Relaxed structures from a DFT study of randomly placed H atoms on C sites in TiC (Fm-3m); 12.0 per 100 lattice sites, or 24% of the C sites

They can include metastable forms, forms that only their symmetry keeps from distorting, and reference structures, such as a clean host or a free molecule. Many lattices were held, and may come from another functional. Learned potentials proposed many of the starting structures, and made any amorphous part.

A periodic cell (79 C, 25 H and 104 Ti atoms), relaxed in PBEsol with the lattice free:
208
Lattice="6.4337 -8.5942 6.4451 -10.7193 -6.4346 0.0115 4.302 -6.4392 -10.7459" pbc="T T T"
C -4.237 -14.987 -8.58
H -2.136 -12.888 -8.578
H -0.002 -10.798 -8.608
C -4.28 -10.735 -8.604
Ti -2.216 -10.674 -8.601
Ti 2.234 -10.748 -8.596
C -2.12 -8.598 -8.604
C 2.125 -8.597 -8.623
Ti 4.31 -8.57 -8.609
C 4.283 -6.427 -8.609
Ti -4.344 -12.876 -8.498
Ti 0.049 -12.91 -8.521
Ti 0.006 -8.491 -8.534
Ti 2.154 -6.525 -8.517
Ti 0.082 -15.015 -6.452
C -0.026 -12.9 -6.463
Ti 6.438 -12.888 -6.454
C -6.461 -10.689 -6.469
C -2.127 -10.736 -6.455
Ti -2.135 -8.585 -6.527
C 0.008 -8.591 -6.465
Ti 2.159 -8.598 -6.53
Ti 4.281 -6.439 -6.519
Ti -2.114 -17.252 -6.45
C -0.001 -17.128 -6.448
Ti -4.378 -15.004 -6.433
H -2.129 -15.016 -6.379
C 2.138 -15.024 -6.436
C -4.268 -12.885 -6.441
Ti 2.166 -12.884 -6.449
C 4.303 -12.877 -6.444
Ti -2.13 -12.805 -6.361
Ti -4.275 -10.714 -6.427
Ti 0.008 -10.728 -6.352
C 2.14 -10.725 -6.441
Ti 4.277 -10.741 -6.448
C 6.46 -10.713 -6.439
C -4.283 -8.577 -6.439
C 4.288 -8.574 -6.418
Ti -0.002 -6.442 -6.449
C 2.168 -6.447 -6.433
Ti 2.15 -4.366 -6.405
Ti 0.004 -17.216 -4.384
H 6.451 -17.249 -4.36
H -0.005 -15.015 -4.373
Ti -0.008 -12.826 -4.365
Ti 8.596 -12.773 -4.378
Ti -6.438 -10.664 -4.391
Ti 6.474 -10.732 -4.407
Ti 0.005 -8.569 -4.405
Ti 0.063 -4.344 -4.386
Ti -0.006 -21.434 -4.274
C -0.006 -19.305 -4.261
Ti 2.153 -19.226 -4.291
C 2.138 -17.162 -4.286
Ti 4.235 -17.188 -4.302
C -2.116 -17.145 -4.255
C -4.279 -15.03 -4.272
Ti 2.249 -15.023 -4.298
C 4.318 -15.034 -4.294
H 8.65 -15.013 -4.279
Ti 6.371 -14.927 -4.306
Ti -4.204 -12.866 -4.297
C -2.117 -12.902 -4.268
C 2.125 -12.888 -4.276
Ti 4.304 -12.872 -4.306
C 6.483 -12.882 -4.264
Ti -2.132 -10.79 -4.288
Ti 2.128 -10.839 -4.291
C -4.305 -10.725 -4.277
C 0.011 -10.699 -4.286
C 4.303 -10.722 -4.277
Ti 4.389 -8.681 -4.304
C -6.44 -8.591 -4.294
Ti -4.382 -8.597 -4.289
H 2.095 -8.558 -4.309
H -2.067 -8.535 -4.32
Ti -2.098 -6.459 -4.287
C -4.271 -6.443 -4.294
C 0.009 -6.446 -4.287
Ti 2.065 -6.369 -4.291
H 4.297 -6.424 -4.324
C 2.15 -4.285 -4.301
Ti -2.194 -15.035 -4.242
Ti -4.271 -6.432 -2.263
H -2.121 -15.069 -2.204
C 2.098 -15.029 -2.17
Ti 4.302 -15.039 -2.156
C 6.479 -15.029 -2.187
C -4.294 -12.871 -2.156
H -0.004 -12.865 -2.154
H -6.484 -10.774 -2.164
Ti -4.208 -10.746 -2.175
Ti -0.006 -10.671 -2.177
Ti 4.219 -10.729 -2.235
H 0.008 -8.587 -2.179
C 4.297 -8.596 -2.155
Ti 0.011 -6.459 -2.164
C 2.167 -6.467 -2.181
H 0.072 -4.382 -2.184
Ti 2.162 -4.323 -2.165
Ti 0.076 -19.38 -2.15
Ti 2.233 -17.151 -2.145
Ti -2.089 -17.122 -2.147
H -0.031 -17.103 -2.111
Ti 0.036 -15.029 -2.063
Ti -4.352 -14.948 -2.135
Ti 2.237 -12.904 -2.143
C 4.309 -12.865 -2.14
Ti 6.386 -12.94 -2.139
Ti -2.189 -12.786 -2.143
H 8.602 -12.838 -2.126
C -2.133 -10.704 -2.148
C 2.144 -10.726 -2.146
H 6.497 -10.736 -2.09
C -8.592 -8.599 -2.142
C -4.293 -8.581 -2.125
Ti 2.253 -8.58 -2.065
Ti -6.435 -8.471 -2.117
Ti 4.289 -6.51 -2.065
C -6.434 -6.441 -2.118
C -2.129 -6.449 -2.147
Ti -2.223 -4.316 -2.065
Ti -2.229 -8.564 -2.034
Ti 0.001 -2.054 -2.036
Ti 4.312 -12.968 -0.069
Ti 2.047 -10.747 -0.081
Ti -4.312 -8.691 -0.07
Ti -6.414 -6.416 -0.059
H -2.187 -17.173 -0.035
Ti 0.086 -17.164 0.037
C -4.258 -15.087 -0.011
C -0.029 -15.037 -0.033
Ti 2.169 -15.037 0.012
C 4.294 -15.022 0.002
Ti -4.274 -12.868 0.002
C -2.119 -12.896 -0.021
C 2.192 -12.84 0.038
C 6.448 -12.831 -0.012
C -4.305 -10.715 0.003
Ti -2.133 -10.734 0.019
C 0.022 -10.73 0.001
H 4.364 -10.74 0.015
Ti 6.457 -10.741 -0.035
Ti -8.567 -8.693 -0.005
C -2.175 -8.569 0.014
C 2.166 -8.627 0.007
C -6.419 -8.547 0.039
Ti 4.311 -8.516 0.022
C 0.006 -6.456 -0.011
H -8.588 -6.412 0.007
H -4.377 -6.375 0.041
Ti -2.025 -6.445 0.008
Ti 2.134 -6.425 -0.005
C 4.298 -6.446 -0.012
Ti -4.316 -4.328 -0.048
C -2.16 -4.313 0.009
C 2.148 -4.295 -0.018
Ti -2.067 -2.268 0
C 0.002 -2.147 -0.007
Ti -2.149 -14.953 0.096
Ti 0.008 -12.877 0.109
Ti -6.423 -10.751 0.113
Ti 0.017 -8.597 0.124
C -6.413 -4.318 0.052
Ti 0.029 -4.32 0.109
C -2.159 -15.048 2.15
Ti -0.007 -15.041 2.143
Ti -4.287 -14.938 2.137
H 6.391 -10.79 2.096
Ti -6.509 -8.625 2.079
C 4.294 -8.644 2.144
C -2.193 -6.446 2.145
Ti 4.286 -6.448 2.15
Ti 2.084 -12.966 2.152
C -4.285 -12.884 2.156
Ti -2.135 -12.878 2.174
C 0.019 -12.872 2.155
H 4.328 -12.94 2.157
Ti -4.273 -10.846 2.177
H 2.23 -10.778 2.208
C -6.416 -10.694 2.167
C -2.145 -10.724 2.16
Ti -0.096 -10.741 2.191
Ti 4.343 -10.716 2.191
Ti -2.071 -8.573 2.158
C 0.014 -8.602 2.158
H -4.293 -8.516 2.227
Ti 2.154 -8.496 2.151
C 2.151 -6.453 2.157
Ti 0.013 -6.435 2.188
C 0 -4.296 2.154
Ti 2.14 -4.304 2.181
Ti -2.069 -17.202 2.257
Ti -2.151 -15.008 4.215
Ti 4.279 -8.609 4.206
C -4.28 -15.048 4.324
Ti -4.271 -12.905 4.316
C -2.147 -12.895 4.322
Ti 0.002 -12.874 4.304
C 2.168 -12.896 4.295
C 4.328 -10.79 4.268
Ti -2.143 -10.723 4.301
C 0.025 -10.735 4.301
Ti 2.165 -10.746 4.304
Ti 0.016 -8.6 4.304
C 2.177 -8.612 4.327
C 4.292 -6.445 4.313

A periodic cell (79 C, 25 H and 104 Ti atoms), relaxed in PBEsol with the lattice free:
208
Lattice="-10.7525 0.0022 -6.4298 -4.2937 8.595 8.5579 4.2933 8.5999 -8.563" pbc="T T T"
C -6.416 8.605 -12.869
Ti -4.356 8.568 -12.828
H -4.294 8.631 -10.777
C -8.598 4.302 -10.706
Ti -4.326 6.361 -10.701
C -6.44 6.457 -10.706
Ti -2.109 8.537 -10.679
Ti -6.536 8.621 -10.723
C -0.04 8.605 -10.738
C -6.429 10.748 -10.724
Ti -4.333 10.804 -10.646
Ti -2.141 6.479 -8.652
Ti -0.02 8.625 -8.654
Ti -8.684 4.311 -8.585
H -6.46 4.271 -8.571
C -8.613 6.446 -8.567
C -4.298 6.441 -8.562
Ti -6.457 6.554 -8.583
Ti -8.508 8.598 -8.554
C -6.443 8.595 -8.586
C -2.163 8.599 -8.572
C 2.149 8.602 -8.555
Ti -6.461 10.743 -8.579
C -8.615 10.762 -8.587
C -4.264 10.751 -8.583
C -6.456 12.915 -8.601
Ti -4.292 8.598 -8.463
Ti -2.143 10.673 -8.512
Ti -8.576 12.912 -8.484
Ti -8.609 2.255 -6.508
C -4.305 4.289 -6.452
Ti -8.602 6.457 -6.454
Ti -2.198 8.605 -6.465
H -10.731 15.054 -6.461
C -10.73 2.136 -6.413
C -6.48 2.128 -6.412
Ti -2.247 4.193 -6.414
C -8.595 4.287 -6.441
C -6.453 6.435 -6.439
Ti -4.416 6.446 -6.409
H -2.126 6.516 -6.369
Ti 0.045 6.485 -6.407
C 2.131 6.457 -6.432
C -8.614 8.608 -6.435
Ti -6.461 8.613 -6.427
C -4.277 8.589 -6.423
H -0.006 8.59 -6.356
Ti 2.237 8.584 -6.431
Ti -8.596 10.736 -6.432
Ti -4.415 10.738 -6.434
H -2.123 10.68 -6.429
Ti 0.061 10.746 -6.404
C -6.45 10.751 -6.431
C 2.137 10.761 -6.41
C -8.614 12.914 -6.445
Ti -6.442 12.888 -6.413
C -4.275 12.893 -6.418
Ti -8.52 14.976 -6.441
C -6.453 15.065 -6.403
Ti -6.466 4.277 -6.346
Ti -2.261 12.962 -6.338
Ti -6.459 6.445 -4.369
H -10.761 8.588 -4.35
Ti -8.509 8.593 -4.375
H -8.578 2.125 -4.269
C -4.334 2.128 -4.265
Ti -10.837 2.169 -4.283
Ti -6.437 2.188 -4.335
C -10.773 4.331 -4.263
C -6.471 4.278 -4.278
Ti -4.304 4.312 -4.262
C -2.153 4.317 -4.289
Ti -8.616 4.403 -4.283
Ti -10.681 6.401 -4.345
Ti -2.156 6.388 -4.295
Ti 2.138 6.438 -4.275
C -8.617 6.483 -4.255
C -4.289 6.458 -4.284
C -0.057 6.478 -4.274
C -6.466 8.584 -4.27
Ti -4.401 8.583 -4.291
H -2.132 8.614 -4.284
C 2.137 8.599 -4.271
Ti 2.135 10.644 -4.279
C -8.621 10.726 -4.274
C -4.267 10.728 -4.294
Ti -2.131 10.74 -4.3
C -0.023 10.732 -4.291
Ti -10.732 10.834 -4.296
Ti -6.465 10.758 -4.298
Ti -4.296 12.771 -4.265
C -10.756 12.912 -4.299
Ti -8.613 12.909 -4.316
C -6.45 12.908 -4.29
C -2.156 12.884 -4.298
Ti -6.535 14.941 -4.291
C -8.595 15.089 -4.313
H -4.295 15.064 -4.284
Ti -0.017 4.311 -4.21
Ti 0.041 8.588 -4.246
Ti -0.089 12.855 -4.232
Ti -10.739 15.068 -4.202
Ti -10.669 4.213 -2.158
Ti -6.458 4.274 -2.226
Ti -4.312 6.446 -2.153
H -10.686 6.459 -2.172
C -12.85 8.559 -2.196
C -4.297 8.6 -2.154
Ti -4.367 10.73 -2.158
H -2.173 10.658 -2.228
Ti 0.1 10.826 -2.166
Ti -8.601 10.861 -2.231
Ti -10.76 12.896 -2.214
Ti -6.435 12.896 -2.158
C -4.281 12.892 -2.15
C 0.005 12.886 -2.16
Ti 0.031 15.047 -2.227
C -6.448 15.081 -2.18
Ti -0.003 2.134 -2.142
H -6.494 2.187 -2.105
Ti -4.207 2.157 -2.135
C -2.154 2.157 -2.138
Ti -2.146 4.192 -2.142
C -8.576 4.278 -2.141
C -4.32 4.297 -2.126
C -0.004 4.307 -2.145
Ti -8.568 6.376 -2.13
H -6.457 6.367 -2.136
Ti 0.084 6.383 -2.135
H -2.228 6.527 -2.141
H -8.601 8.579 -2.133
Ti -2.238 8.602 -2.109
H -0.025 8.593 -2.136
Ti -10.788 8.669 -2.102
Ti -6.378 8.701 -2.139
C -10.705 10.728 -2.133
C -6.466 10.743 -2.133
C -8.619 12.895 -2.119
Ti -2.155 13.027 -2.141
C -2.15 15.039 -2.147
Ti -4.302 15.051 -2.094
Ti -4.224 4.307 -0.097
Ti -12.916 8.557 -0.117
Ti -4.301 12.896 -0.094
Ti -0.077 0.102 -0.003
Ti -2.169 2.138 0.012
C -4.343 2.178 0.038
Ti -8.684 4.299 -0.009
H -6.435 4.29 0.017
C -2.168 4.32 0.016
Ti -0.014 4.311 0.001
C -12.885 6.44 -0.032
C -8.576 6.447 -0.032
C -4.322 6.407 0.015
Ti -2.149 6.479 -0.017
C -0.019 6.466 -0.002
C -10.73 8.598 -0.028
C -6.477 8.597 -0.031
Ti -4.291 8.596 -0.024
C -2.139 8.608 -0.022
Ti -0.023 8.601 -0.023
C -12.883 10.742 0.007
Ti -10.839 10.651 -0.002
H -8.611 10.74 -0.001
Ti -6.353 10.746 -0.001
C -0.018 10.749 -0.028
C -4.299 10.773 0.003
Ti -0.02 12.799 -0.022
C -6.458 12.915 0.028
C -2.144 12.905 -0.011
Ti -8.501 12.998 0.011
C -4.309 15.058 0.019
Ti -2.255 15.061 0.012
Ti -10.753 6.447 0.066
Ti -6.435 6.531 0.054
Ti -8.586 8.511 0.058
Ti -2.159 10.748 0.095
Ti -2.082 4.24 2.09
Ti -8.599 6.445 2.062
C -6.443 6.41 2.134
H -2.151 6.446 2.093
Ti -4.367 6.538 2.12
Ti -10.663 8.602 2.074
C -8.609 8.588 2.147
Ti -6.456 8.609 2.131
C -4.293 8.602 2.132
Ti -2.218 8.676 2.125
C -6.461 10.765 2.123
C -2.153 10.759 2.127
Ti -2.062 12.929 2.137
H -4.303 12.975 2.145
H -4.276 4.222 2.156
H -12.914 8.582 2.186
Ti -8.623 10.737 2.223
Ti -4.304 10.653 2.153
H -2.141 4.328 4.233
C -4.265 6.413 4.237
Ti -6.343 6.453 4.273
Ti -2.212 6.476 4.283
H -10.794 8.641 4.277
C -6.448 8.591 4.276
Ti -4.298 8.604 4.279
Ti -8.472 8.67 4.283
Ti -6.409 10.748 4.271
C -4.292 10.754 4.265
Ti -2.157 10.773 4.263
Ti -6.426 8.579 6.419
C -4.268 8.578 6.444

A periodic cell (79 C, 25 H and 104 Ti atoms), relaxed in PBEsol with the lattice free:
208
Lattice="-0.0008 -8.583 8.5731 -4.2941 8.5936 8.584 -12.8908 -2.1512 -2.1475" pbc="T T T"
C -8.563 -2.16 0.002
C -12.893 -2.141 -0.02
Ti -10.776 -2.13 -0.011
Ti -8.592 -0.106 0.004
C -6.448 -0.003 0.009
Ti -4.303 -0.027 0.03
Ti -12.905 0.004 0.1
C -12.884 -4.31 2.141
C -8.569 -4.291 2.133
Ti -10.772 -4.195 2.148
C -10.744 -2.152 2.144
Ti -8.679 -2.16 2.149
H -6.441 -2.155 2.146
C -2.173 -2.143 2.144
C -12.904 0.01 2.138
Ti -10.734 0.003 2.146
C -8.564 0.012 2.132
H -4.328 -0.013 2.084
Ti -2.024 -0.008 2.133
Ti -6.537 0.097 2.063
C -6.443 2.136 2.143
Ti -12.887 -2.155 2.166
Ti -4.219 -2.238 2.153
Ti -8.613 2.182 2.23
H -6.434 -4.295 4.227
Ti -6.419 2.167 4.201
C -12.899 -6.457 4.307
C -8.596 -6.45 4.259
Ti -6.42 -6.427 4.294
Ti -12.89 -4.313 4.261
C -10.742 -4.304 4.281
Ti -8.696 -4.289 4.269
Ti -4.219 -4.285 4.284
C -2.145 -4.296 4.294
Ti -0.096 -4.283 4.276
Ti -6.454 -2.166 4.318
C -12.892 -2.146 4.295
Ti -10.761 -2.126 4.292
C -8.559 -2.14 4.266
C -4.341 -2.12 4.256
Ti -2.143 -2.132 4.277
Ti -12.892 0.022 4.273
C -10.732 0.003 4.289
Ti -8.69 -0.009 4.291
H -6.419 0.007 4.252
C -2.163 0.002 4.281
Ti -2.151 2.044 4.279
Ti -15.065 2.127 4.302
Ti -10.74 2.138 4.284
C -8.557 2.149 4.294
C -4.316 2.126 4.283
C -12.908 2.15 4.299
Ti -12.902 4.178 4.291
C -15.024 4.294 4.295
H -6.392 4.294 4.291
Ti -10.769 -6.457 4.361
Ti -4.229 -0.004 4.365
Ti -8.579 -6.411 6.344
Ti -12.864 -2.158 6.329
Ti -4.309 -2.16 6.341
Ti -8.655 2.166 6.334
Ti -4.215 2.161 6.345
Ti -10.737 4.309 6.336
H -12.895 -8.57 6.41
Ti -10.626 -8.613 6.423
C -8.582 -8.586 6.403
Ti -12.809 -6.353 6.434
C -10.749 -6.438 6.439
C -6.441 -6.442 6.418
Ti -4.291 -6.335 6.404
Ti -10.734 -4.274 6.367
Ti -2.145 -4.286 6.365
C -15.023 -2.155 6.449
Ti -8.607 -2.162 6.398
C -6.442 -2.141 6.413
Ti -14.93 -0.087 6.436
Ti -10.745 -0.01 6.433
C -8.559 0.031 6.436
C -4.322 0.024 6.429
Ti -2.151 -0.005 6.447
H -15.061 2.123 6.432
Ti -12.771 2.173 6.443
H -6.447 2.153 6.413
C -12.879 4.296 6.44
Ti -15.022 4.393 6.42
Ti -8.583 6.365 6.428
Ti -4.304 6.429 6.424
Ti -6.525 -8.566 6.489
C -2.151 -6.449 6.46
C -12.902 -4.291 6.469
C -8.605 -4.304 6.453
Ti -6.455 -4.285 6.524
C -4.29 -4.273 6.459
C -10.763 -2.157 6.463
C -2.17 -2.157 6.483
Ti -6.436 -0.075 6.521
C -12.9 0.001 6.457
C -10.719 2.171 6.462
C -2.169 2.165 6.453
C -8.569 4.267 6.454
C -4.311 4.258 6.465
Ti -6.437 4.374 6.503
Ti -12.858 6.424 6.522
Ti -2.074 -2.049 8.527
Ti -8.594 -0.064 8.475
Ti -12.899 0.104 8.518
Ti -10.707 6.513 8.502
C -10.745 -8.578 8.555
C -2.151 -8.574 8.572
C -12.908 -6.451 8.556
Ti -10.827 -6.542 8.556
Ti -6.335 -6.464 8.56
C -4.291 -6.452 8.575
Ti -2.26 -6.541 8.575
H -8.615 -6.42 8.558
Ti -12.926 -4.369 8.596
H -14.974 -4.307 8.559
H -10.801 -4.278 8.573
C -6.453 -4.286 8.571
Ti -4.369 -4.336 8.583
H -2.152 -4.281 8.636
Ti -8.526 -4.218 8.571
Ti -15.129 -2.062 8.557
Ti -10.675 -2.051 8.602
C -8.603 -2.139 8.58
Ti -6.546 -2.119 8.581
H -4.287 -2.093 8.57
C -15.019 0 8.579
C -10.735 0.009 8.593
C -6.465 0.024 8.576
Ti -4.315 0.019 8.564
Ti -15.044 2.119 8.587
C -12.883 2.147 8.591
Ti -10.79 2.056 8.608
H -8.539 2.136 8.598
H -4.384 2.086 8.573
Ti -17.167 4.269 8.594
C -15.029 4.273 8.579
Ti -13.01 4.293 8.59
H -10.694 4.294 8.649
C -6.447 4.274 8.566
Ti -8.511 4.373 8.576
Ti -4.395 4.384 8.583
C -8.614 6.446 8.602
C -4.289 6.436 8.586
Ti -6.454 6.467 8.589
Ti -4.281 8.49 8.583
H -12.885 -2.163 8.657
Ti -6.462 2.133 8.685
Ti -6.447 -4.288 10.623
Ti -6.373 0.002 10.643
Ti -12.787 -6.426 10.718
C -10.736 -6.421 10.692
C -2.142 -6.435 10.704
Ti -4.282 -6.331 10.738
Ti -2.139 -4.36 10.701
C -12.911 -4.288 10.702
C -8.599 -4.294 10.698
C -4.256 -4.249 10.701
Ti -12.878 -2.217 10.719
Ti -8.592 -2.235 10.746
C -15.009 -2.145 10.714
C -10.772 -2.1 10.735
C -6.447 -2.129 10.736
Ti -15.107 -0.08 10.714
H -12.832 0 10.742
Ti -10.706 0.011 10.688
C -4.296 -0.011 10.71
H -15.029 2.124 10.661
C -10.718 2.145 10.722
C -6.475 2.118 10.717
Ti -12.784 2.256 10.74
Ti -10.725 4.239 10.724
C -8.61 4.3 10.713
Ti -6.439 4.294 10.725
C -4.281 4.279 10.701
Ti -10.751 -4.275 10.79
Ti -15.026 -4.221 10.825
Ti -4.396 -2.157 10.823
H -8.638 0.026 10.786
Ti -8.606 2.232 10.836
Ti -4.303 2.162 10.814
H -12.87 -2.108 12.797
C -15.008 0.013 12.838
C -10.744 -4.274 12.862
Ti -8.658 -4.282 12.863
Ti -4.281 -4.278 12.871
H -2.219 -4.268 12.881
Ti -10.644 -2.175 12.858
Ti -15.13 -2.126 12.876
C -8.59 -2.108 12.871
Ti -6.476 -2.134 12.872
C -4.289 -2.145 12.854
H -6.492 -0.054 12.87
Ti -8.587 0.006 12.877
Ti -4.202 -0.02 12.862
Ti -12.966 0.086 12.88
H -10.69 0.064 12.861
C -8.589 2.125 12.883
C -4.303 2.147 12.87
Ti -6.46 2.212 12.874
Ti -4.307 2.168 14.922
C -15.024 -2.141 14.998
C -10.741 -2.117 14.988
C -6.452 -2.127 15.002
H -8.592 -0.006 15.024
C -4.302 0.019 15.022
Ti -6.354 0.004 15.084
